Relaxed structures from a DFT study of COOH adsorbed on Al-terminated Al3Ti(110)

They can include metastable forms and reference structures, such as a clean host or a free molecule. Learned potentials proposed many of the starting structures, and made any amorphous part.

A slab (Al66CHO2Ti18), relaxed in rev-vdW-DF2 with the first 48 atoms held:
88
Lattice="10.842 0 0 -2.7105 12.9145 0 0 0 25" pbc="T T F"
Al 1.355 2.152 6
Al 4.066 2.152 6
Al 6.776 2.152 6
Al 9.487 2.152 6
Al -1.355 6.457 6
Al 1.355 6.457 6
Al 4.066 6.457 6
Al 6.776 6.457 6
Al -1.355 10.762 6
Al 1.355 10.762 6
Al 4.066 10.762 6
Al 6.776 10.762 6
Al 0 0 7.355
Ti 2.711 0 7.355
Al 5.421 0 7.355
Ti 8.132 0 7.355
Ti 0 4.305 7.355
Al 2.71 4.305 7.355
Ti 5.421 4.305 7.355
Al 8.132 4.305 7.355
Al 0 8.61 7.355
Ti 2.711 8.61 7.355
Al 5.421 8.61 7.355
Ti 8.131 8.61 7.355
Al 1.355 2.152 8.71
Al 4.066 2.152 8.71
Al 6.776 2.152 8.71
Al 9.487 2.152 8.71
Al -1.355 6.457 8.71
Al 1.355 6.457 8.71
Al 4.066 6.457 8.71
Al 6.776 6.457 8.71
Al -1.355 10.762 8.71
Al 1.355 10.762 8.71
Al 4.066 10.762 8.71
Al 6.776 10.762 8.71
Ti 0 0 10.066
Al 2.711 0 10.066
Ti 5.421 0 10.066
Al 8.132 0 10.066
Al 0 4.305 10.066
Ti 2.71 4.305 10.066
Al 5.421 4.305 10.066
Ti 8.132 4.305 10.066
Ti 0 8.61 10.066
Al 2.711 8.61 10.066
Ti 5.421 8.61 10.066
Al 8.131 8.61 10.066
Al 1.353 2.153 11.397
Al 4.065 2.155 11.401
Al 6.779 2.159 11.411
Al 9.485 2.159 11.411
Al -1.355 6.455 11.405
Al 1.355 6.46 11.405
Al 4.069 6.46 11.405
Al 6.777 6.455 11.406
Al -1.354 10.759 11.408
Al 1.352 10.758 11.408
Al 4.066 10.763 11.408
Al 6.775 10.765 11.408
Ti 5.42 12.908 12.749
Ti 0.015 4.31 12.763
Ti 5.409 4.311 12.762
Ti 2.71 8.61 12.783
Ti 8.132 8.598 12.788
Ti -0.003 12.909 12.771
Al 2.713 4.318 12.948
Al 8.135 4.25 12.928
Al 5.42 0.001 12.98
Al 10.836 0.009 12.989
Al 0 8.606 12.967
Al 5.421 8.608 12.969
Al 1.385 2.17 14.04
Al 4.04 2.162 14.042
Al 6.695 2.17 14.128
Al 6.776 6.437 14.056
Al 9.49 6.433 14.056
Al 1.355 6.451 14.058
Al 4.068 6.452 14.057
Al -1.357 10.759 14.064
Al 1.354 10.759 14.062
Al 4.069 10.768 14.06
Al 6.771 10.769 14.062
Al 9.574 2.18 14.163
C 7.642 2.182 15.954
O 8.915 2.195 15.953
H 6.137 2.207 17.086
O 7.111 2.192 17.178

A slab (Al66CHO2Ti18), relaxed in rev-vdW-DF2 with the first 48 atoms held:
88
Lattice="10.842 0 0 -2.7105 12.9145 0 0 0 25" pbc="T T F"
Al 1.355 2.152 6
Al 4.066 2.152 6
Al 6.776 2.152 6
Al 9.487 2.152 6
Al -1.355 6.457 6
Al 1.355 6.457 6
Al 4.066 6.457 6
Al 6.776 6.457 6
Al -1.355 10.762 6
Al 1.355 10.762 6
Al 4.066 10.762 6
Al 6.776 10.762 6
Al 0 0 7.355
Ti 2.711 0 7.355
Al 5.421 0 7.355
Ti 8.132 0 7.355
Ti 0 4.305 7.355
Al 2.71 4.305 7.355
Ti 5.421 4.305 7.355
Al 8.132 4.305 7.355
Al 0 8.61 7.355
Ti 2.711 8.61 7.355
Al 5.421 8.61 7.355
Ti 8.131 8.61 7.355
Al 1.355 2.152 8.71
Al 4.066 2.152 8.71
Al 6.776 2.152 8.71
Al 9.487 2.152 8.71
Al -1.355 6.457 8.71
Al 1.355 6.457 8.71
Al 4.066 6.457 8.71
Al 6.776 6.457 8.71
Al -1.355 10.762 8.71
Al 1.355 10.762 8.71
Al 4.066 10.762 8.71
Al 6.776 10.762 8.71
Ti 0 0 10.066
Al 2.711 0 10.066
Ti 5.421 0 10.066
Al 8.132 0 10.066
Al 0 4.305 10.066
Ti 2.71 4.305 10.066
Al 5.421 4.305 10.066
Ti 8.132 4.305 10.066
Ti 0 8.61 10.066
Al 2.711 8.61 10.066
Ti 5.421 8.61 10.066
Al 8.131 8.61 10.066
Al 4.068 2.146 11.405
Al 6.772 2.144 11.405
Al 1.359 2.157 11.415
Al 9.48 2.154 11.416
Al 1.363 6.456 11.418
Al 4.082 6.458 11.427
Al 6.76 6.458 11.43
Al 9.478 6.456 11.417
Al -1.355 10.763 11.402
Al 1.353 10.763 11.4
Al 4.059 10.766 11.399
Al 6.781 10.768 11.399
Ti -0.002 4.291 12.79
Ti 2.695 8.632 12.762
Ti 8.143 8.632 12.76
Al 5.42 8.68 12.822
Ti -0.007 12.9 12.77
Ti 5.423 12.881 12.785
Ti 5.419 4.309 12.915
Al 2.706 12.875 12.922
Al 2.697 4.272 12.973
Al 8.139 4.275 12.977
Al -0.003 8.612 12.958
Al 8.132 12.902 12.96
Al 4.038 2.053 14.037
Al 6.802 2.054 14.037
Al 1.347 2.125 14.074
Al 9.489 2.126 14.076
Al 1.318 6.449 14.073
Al -1.323 6.45 14.073
Al 3.943 6.625 14.071
Al 6.896 6.625 14.075
Al 4.054 10.75 14.069
Al -1.354 10.756 14.054
Al 1.345 10.754 14.056
Al 6.787 10.751 14.064
C 5.415 5.021 14.951
O 5.418 6.408 15.266
H 5.406 3.417 15.909
O 5.41 4.382 16.127

A slab (Al66CHO2Ti18), relaxed in rev-vdW-DF2 with the first 48 atoms held:
88
Lattice="10.842 0 0 -2.7105 12.9145 0 0 0 25" pbc="T T F"
Al 1.355 2.152 6
Al 4.066 2.152 6
Al 6.776 2.152 6
Al 9.487 2.152 6
Al -1.355 6.457 6
Al 1.355 6.457 6
Al 4.066 6.457 6
Al 6.776 6.457 6
Al -1.355 10.762 6
Al 1.355 10.762 6
Al 4.066 10.762 6
Al 6.776 10.762 6
Al 0 0 7.355
Ti 2.711 0 7.355
Al 5.421 0 7.355
Ti 8.132 0 7.355
Ti 0 4.305 7.355
Al 2.71 4.305 7.355
Ti 5.421 4.305 7.355
Al 8.132 4.305 7.355
Al 0 8.61 7.355
Ti 2.711 8.61 7.355
Al 5.421 8.61 7.355
Ti 8.131 8.61 7.355
Al 1.355 2.152 8.71
Al 4.066 2.152 8.71
Al 6.776 2.152 8.71
Al 9.487 2.152 8.71
Al -1.355 6.457 8.71
Al 1.355 6.457 8.71
Al 4.066 6.457 8.71
Al 6.776 6.457 8.71
Al -1.355 10.762 8.71
Al 1.355 10.762 8.71
Al 4.066 10.762 8.71
Al 6.776 10.762 8.71
Ti 0 0 10.066
Al 2.711 0 10.066
Ti 5.421 0 10.066
Al 8.132 0 10.066
Al 0 4.305 10.066
Ti 2.71 4.305 10.066
Al 5.421 4.305 10.066
Ti 8.132 4.305 10.066
Ti 0 8.61 10.066
Al 2.711 8.61 10.066
Ti 5.421 8.61 10.066
Al 8.131 8.61 10.066
Al 1.358 10.764 11.349
Al 1.357 2.158 11.406
Al 4.067 2.153 11.405
Al 6.775 2.152 11.409
Al 9.487 2.156 11.407
Al 1.346 6.456 11.396
Al 4.058 6.466 11.395
Al 6.762 6.467 11.409
Al 9.478 6.455 11.415
Al -1.346 10.755 11.412
Al 6.773 10.764 11.397
Al 4.06 10.747 11.45
Ti 2.708 0.011 12.776
Ti 8.152 0.017 12.776
Ti -0.012 4.298 12.776
Ti 5.413 4.301 12.788
Ti 8.119 8.603 12.772
Al -0.04 8.552 12.935
Ti 2.679 8.631 12.934
Al 5.418 8.643 12.92
Al 0.011 0.016 12.96
Al 2.7 4.291 12.961
Al 8.119 4.296 12.967
Al 2.719 12.885 12.957
Al 1.247 10.775 13.931
Al 1.302 6.394 14.039
Al 4.058 6.461 14.028
Al 6.831 10.78 14.04
Al 6.779 2.144 14.063
Al 1.349 2.152 14.062
Al 4.067 2.151 14.057
Al 9.484 2.15 14.061
Al 9.457 6.438 14.077
Al 6.759 6.458 14.06
Al -1.38 10.75 14.058
Al 4.214 10.902 14.149
C 2.782 9.116 15.122
O 3.549 10.053 15.656
O 2.1 8.444 16.093
H 2.327 8.856 16.959
